Relaxed point defects in FeCoSi (P-3m1)

Each is one defect in a periodic cell, named by the atoms that it adds and removes. Nearby atoms may have rearranged, and its site needn't be the most stable one. Unless it was free, the lattice is the bulk crystal's, which may come from another functional.

One Co vacancy (Co27Fe28Si28, net moment 81.1 μB), relaxed in r2SCAN:
83
Lattice="-7.8256 -6.7772 0 -1.9564 10.1658 0 3.9128 0 -9.6635" pbc="T T T"
Fe -3.918 0.011 -9.657
Fe -0.007 -0.01 -9.656
Fe -1.945 3.388 -9.655
Fe 0 6.777 -9.657
Fe -3.912 -6.664 -9.622
Fe -2.054 -3.444 -9.619
Fe 2.053 3.332 -9.62
Co -1.964 -1.144 -8.836
Co 1.968 -1.119 -8.837
Co -3.921 2.273 -8.837
Co 0.016 2.259 -8.835
Co 1.96 5.632 -8.836
Co -1.971 5.652 -8.837
Si -3.915 -2.345 -8.113
Si 0.002 -2.255 -8.092
Si -5.867 1.126 -8.093
Si -1.956 1.13 -8.09
Si 2.03 1.171 -8.114
Si -0.004 4.518 -8.092
Si -3.985 4.561 -8.114
Fe -3.911 -0.014 -7.253
Fe 0.011 0.01 -7.251
Fe -1.951 -3.384 -7.231
Fe -5.868 3.382 -7.233
Fe -1.968 3.393 -7.25
Fe 1.948 3.39 -7.229
Fe 0 6.777 -7.249
Si -3.913 -4.519 -6.458
Si -5.864 -1.127 -6.406
Si -1.957 -1.124 -6.405
Si -3.908 2.258 -6.407
Si -0.004 2.256 -6.4
Si -1.956 5.642 -6.404
Si -0.006 9.039 -6.406
Co -3.913 -2.269 -5.654
Co -5.869 1.134 -5.656
Co 1.963 1.134 -5.654
Co -3.919 4.522 -5.654
Co 0.004 4.515 -5.653
Co -1.961 7.906 -5.653
Co -1.956 1.13 -5.65
Fe -5.869 -3.39 -4.815
Fe -3.913 -0.006 -4.834
Fe 0.004 0.003 -4.827
Fe -5.868 3.388 -4.822
Fe -1.96 3.392 -4.827
Fe -3.912 6.777 -4.82
Fe -0.001 6.778 -4.831
Co -3.91 -4.519 -4.019
Co -5.87 -1.129 -4.006
Co -1.956 -1.13 -4.003
Co -7.825 2.259 -4.006
Co -3.912 2.256 -4.006
Co -0.002 2.26 -3.992
Co -1.955 5.65 -4.003
Si -5.868 -5.647 -3.257
Si -5.869 1.128 -3.252
Si -1.957 1.13 -3.252
Si -3.908 4.515 -3.25
Si -0.001 4.518 -3.251
Si -3.919 -2.265 -3.25
Si -1.956 7.915 -3.245
Fe -5.872 -3.393 -2.402
Fe -7.829 0.01 -2.412
Fe -3.919 -0.01 -2.414
Fe 0 0.005 -2.407
Fe -5.858 3.387 -2.41
Fe -1.955 3.389 -2.406
Fe -3.914 6.778 -2.405
Si -5.869 -1.135 -1.566
Si -1.962 -1.134 -1.562
Si -7.83 2.262 -1.567
Si -3.908 2.261 -1.566
Si -5.862 5.645 -1.565
Si -1.958 5.655 -1.562
Si 0 2.259 -1.524
Co -3.936 -2.277 -0.809
Co -7.828 -2.233 -0.84
Co -5.869 1.13 -0.817
Co -1.979 1.115 -0.841
Co -7.801 4.507 -0.841
Co -3.886 4.507 -0.809
Co -1.96 7.937 -0.809

One Si vacancy (Co28Fe28Si27, net moment 86 μB), relaxed in r2SCAN:
83
Lattice="-7.8256 -6.7772 0 -1.9564 10.1658 0 3.9128 0 -9.6635" pbc="T T T"
Fe -3.913 0.008 -9.654
Fe -0.003 -0.013 -9.652
Fe -1.939 3.384 -9.65
Fe 0.004 6.774 -9.655
Fe -3.907 -6.682 -9.627
Fe -2.037 -3.441 -9.625
Fe 2.045 3.336 -9.625
Co -1.959 -1.142 -8.831
Co 1.968 -1.127 -8.833
Co -3.912 2.267 -8.831
Co 0.017 2.253 -8.83
Co -1.96 5.648 -8.832
Co 1.962 5.635 -8.833
Si -3.91 -2.311 -8.092
Si 0.01 -2.256 -8.088
Si -5.862 1.119 -8.09
Si -1.951 1.126 -8.082
Si 2.003 1.149 -8.091
Si -3.949 4.539 -8.092
Si -0.003 4.516 -8.088
Fe -1.943 -3.387 -7.225
Fe -3.907 -0.005 -7.247
Fe 0.006 -0.001 -7.243
Fe -5.864 3.376 -7.226
Fe -1.952 3.385 -7.243
Fe 1.951 3.39 -7.222
Fe 0.004 6.774 -7.245
Co -3.908 -4.522 -6.599
Si -5.866 -1.116 -6.395
Si -1.95 -1.115 -6.393
Si -3.894 2.246 -6.394
Si -0.011 2.249 -6.386
Si -1.936 5.637 -6.394
Si -0.01 9.024 -6.395
Co -5.866 1.129 -5.651
Co -3.909 -2.246 -5.639
Co -1.952 1.127 -5.635
Co 1.946 1.117 -5.637
Co -3.892 4.507 -5.639
Co 0.008 4.515 -5.647
Co -1.955 7.902 -5.648
Fe -5.865 -3.394 -4.808
Fe -3.911 -0.004 -4.824
Fe 0.005 -0.004 -4.816
Fe -5.863 3.385 -4.816
Fe -1.949 3.388 -4.815
Fe -3.908 6.774 -4.815
Fe 0.004 6.775 -4.823
Co -3.906 -4.523 -4.065
Co -5.866 -1.129 -3.995
Co -1.956 -1.132 -3.991
Co -7.822 2.254 -3.995
Co -3.905 2.255 -3.993
Co 0.003 2.253 -3.977
Co -1.948 5.647 -3.993
Si -5.862 -5.651 -3.247
Si -3.915 -2.268 -3.244
Si -5.864 1.128 -3.246
Si -1.953 1.126 -3.239
Si -3.903 4.512 -3.244
Si 0.006 4.514 -3.243
Si -1.955 7.91 -3.24
Fe -5.86 -3.399 -2.397
Fe -7.824 0.006 -2.408
Fe -3.916 -0.009 -2.406
Fe 0.003 -0.001 -2.398
Fe -5.855 3.391 -2.406
Fe -1.946 3.385 -2.397
Fe -3.915 6.77 -2.404
Si -5.867 -1.136 -1.561
Si -1.961 -1.136 -1.558
Si -7.823 2.26 -1.561
Si -3.903 2.256 -1.56
Si -5.858 5.64 -1.565
Si -1.951 5.652 -1.558
Si 0.005 2.255 -1.508
Co -3.932 -2.281 -0.805
Co -7.822 -2.237 -0.826
Co -5.865 1.128 -0.812
Co -1.973 1.112 -0.824
Co -7.796 4.504 -0.827
Co -3.883 4.504 -0.804
Co -1.957 7.931 -0.805
